Relaxed structures: amorphous Hf86Ti9Ta5 oxide

A learned potential made each cell by melting and quenching, and DFT then relaxed it at 0 K.

A cell of the glass, with its volume free (Hf29O67Ta2Ti2), relaxed in r2SCAN+rVV10:
100
Lattice="10.5262 0 0 0 10.5262 0 0 0 10.5262" pbc="T T T"
Hf 0.999 5.086 0.052
O 8.431 7.632 0.196
Hf 8.834 3.063 0.259
Ti 2.926 2.37 0.351
O 4.6 1.416 0.519
O 5.543 8.305 0.582
Hf 8.938 9.721 0.57
O 9.575 5.007 0.713
O 7.016 3.645 1.136
O 7.069 0.158 1.241
O 0.93 6.926 1.374
O 6.22 6.109 1.485
O 2.508 9.003 1.565
O 4.431 3.769 1.805
Hf 9.324 6.704 1.782
O 1.972 1.799 1.864
O 1.574 4.404 2.048
O 10.342 10.104 2.138
O 9.224 2.49 2.163
O 3.472 6.27 2.279
Hf 5.075 7.619 2.448
O 8.505 8.574 2.451
Hf 1.718 10.486 2.677
Hf 6.496 4.579 2.942
Hf 0.367 2.975 2.976
O 8.286 5.535 3.032
Ta 3.229 4.527 3.108
Hf 6.867 0.585 3.172
Hf 1.866 7.305 3.246
O 5.672 9.446 3.174
O 6.436 2.525 3.489
O 10.24 7.081 3.641
O 5.903 6.481 3.868
O 3.616 8.151 3.946
O 1.122 9.025 4.015
Ta 9.671 9.039 3.998
O 8.561 0.233 4.123
O 3.041 0.396 4.246
O 0.522 1.309 4.182
O 2.201 3.314 4.32
O 10.261 4.369 4.324
O 4.703 4.298 4.438
O 2.2 5.757 4.49
O 5.907 0.631 5.008
O 7.129 4.493 5.029
Hf 8.848 5.9 4.997
Hf 4.528 9.658 4.952
O 8.423 8.035 5.147
Hf 5.813 2.643 5.48
Hf 2.195 1.722 5.579
Hf 9.365 1.15 5.806
Hf 5.564 5.953 5.757
O 10.251 9.866 5.814
Hf 1.005 4.661 5.917
O 5.542 8.101 6.031
O 0.16 6.49 6.214
O 4.108 1.865 6.33
O 0.283 2.634 6.284
O 7.602 2.3 6.568
O 7.383 6.326 6.649
O 9.27 4.69 6.678
O 7.86 10.362 6.785
O 3.869 9.789 6.855
O 3.882 6.202 6.961
Hf 7.385 8.473 7.044
O 2.413 3.591 7.141
O 5.558 4.199 7.056
O 1.758 0.743 7.3
Hf 7.603 4.169 7.649
O 9.28 8.198 7.837
Hf 0.303 9.574 7.791
O 9.858 0.883 7.867
Hf 3.971 8.047 7.911
Hf 9.834 6.263 8.101
O 1.905 8.486 8.056
Hf 3.746 0.881 8.195
Hf 0.629 2.546 8.415
O 0.686 4.696 8.424
Hf 3.749 4.689 8.405
O 5.735 0.59 8.537
Hf 7.823 1.044 8.516
O 5.96 7.822 8.541
O 9.134 3.062 8.64
O 4.329 2.79 9.033
O 8.062 5.614 9.026
O 6.958 2.795 9.365
O 7.547 9.737 9.447
O 2.178 1.449 9.543
O 3.233 6.788 9.478
O 3.754 9.611 9.484
O 0.493 6.829 9.58
O 5.444 5.021 9.668
O 0.218 9.474 9.904
O 2.781 4.173 10.2
Hf 6.648 6.747 10.157
Hf 1.885 8.224 10.226
O 8.95 1.092 10.309
Hf 5.642 10.159 10.354
O 0.431 3.071 10.453
Ti 5.578 3.351 10.495

A cell of the glass, with its volume free (Hf28O67Ta2Ti3), relaxed in r2SCAN+rVV10:
100
Lattice="10.8334 0 0 0 10.8334 0 0 0 10.8334" pbc="T T T"
Hf 3.967 10.658 0.04
Ta 7.978 3.439 0.068
Hf 3.635 6.037 0.054
O 2.485 1.647 0.323
O 7.592 1.64 0.328
Hf 4.08 2.954 0.253
O 9.751 6.249 0.585
O 5.924 3.74 0.818
O 2.179 9.905 0.841
O 2.642 4.451 0.901
O 2.355 7.427 0.869
Hf 0.929 0.643 1.305
O 4.886 1.208 1.361
Hf 0.418 7.272 1.538
Hf 6.753 0.302 1.611
O 4.531 9.197 1.607
Hf 6.126 7.824 1.719
O 8.709 3.867 1.821
O 7.064 6.029 2.045
O 4.348 6.337 2.111
O 7.49 9.261 2.102
O 0.291 2.353 2.373
O 3.932 3.236 2.475
Hf 5.551 4.697 2.56
O 0.439 5.392 2.642
Hf 1.783 3.71 2.672
Hf 8.963 5.749 2.743
O 9.666 7.783 2.751
O 8.371 0.705 2.865
O 2.549 0.911 2.922
Hf 3.383 8.173 2.882
O 0.032 10.415 2.908
Ti 4.215 1.522 3.284
O 1.459 7.635 3.316
O 6.759 3.231 3.401
O 5.665 0.358 3.543
Hf 8.998 9.602 3.52
Hf 8.813 2.594 3.583
O 5.423 7.923 3.703
O 2.566 4.853 4.222
O 3.43 9.628 4.201
Hf 1.015 0.705 4.413
O 9.479 4.481 4.352
O 7.994 6.442 4.412
O 5.433 5.184 4.518
O 1.707 2.596 4.599
Hf 1.038 6.073 4.651
O 10.082 1.554 4.91
O 4.373 2.504 4.943
O 7.262 9.336 5.01
Hf 5.203 9.795 5.07
O 7.809 2.314 5.389
Hf 6.149 3.409 5.394
Hf 6.296 6.865 5.375
O 9.776 9.494 5.357
O 10.397 6.932 5.679
O 2.141 7.303 5.766
Hf 2.682 3.677 6.015
O 1.331 10.448 5.953
Hf 8.932 5.638 6.237
O 4.808 8.077 6.174
Hf 0.572 8.669 6.426
O 1.01 4.664 6.492
O 6.852 5.044 6.509
O 4.883 0.195 6.593
Ti 9.3 1.88 6.604
O 7.807 7.298 6.805
Hf 8.292 9.344 6.843
O 3.873 5.174 6.916
O 9.144 3.741 7.043
O 8.522 0.476 7.302
O 2.847 2.13 7.399
O 5.56 2.944 7.378
Hf 3.422 7.124 7.352
O 0.03 2.005 7.696
Ti 4.499 1.479 7.759
O 1.909 8.537 7.88
O 9.935 8.676 7.948
O 6.58 9.434 7.939
O 9.877 5.912 8.248
Hf 10.736 4.042 8.349
Hf 5.696 4.862 8.3
O 5.368 6.869 8.328
Hf 1.395 1.508 9.129
O 2.533 10.681 9.249
O 1.502 3.484 9.337
O 2.672 6.73 9.277
Ta 6.016 8.497 9.417
O 7.178 4.532 9.52
O 4.623 1.484 9.622
Hf 9.521 7.324 9.603
O 4.304 4.441 9.701
O 4.121 8.941 9.655
O 9.544 3.438 9.927
Hf 2.028 8.705 9.86
O 7.738 7.926 10.065
O 0.076 0.742 10.415
O 0.145 8.333 10.57
O 5.438 7.045 10.829
O 6.123 10.013 10.754
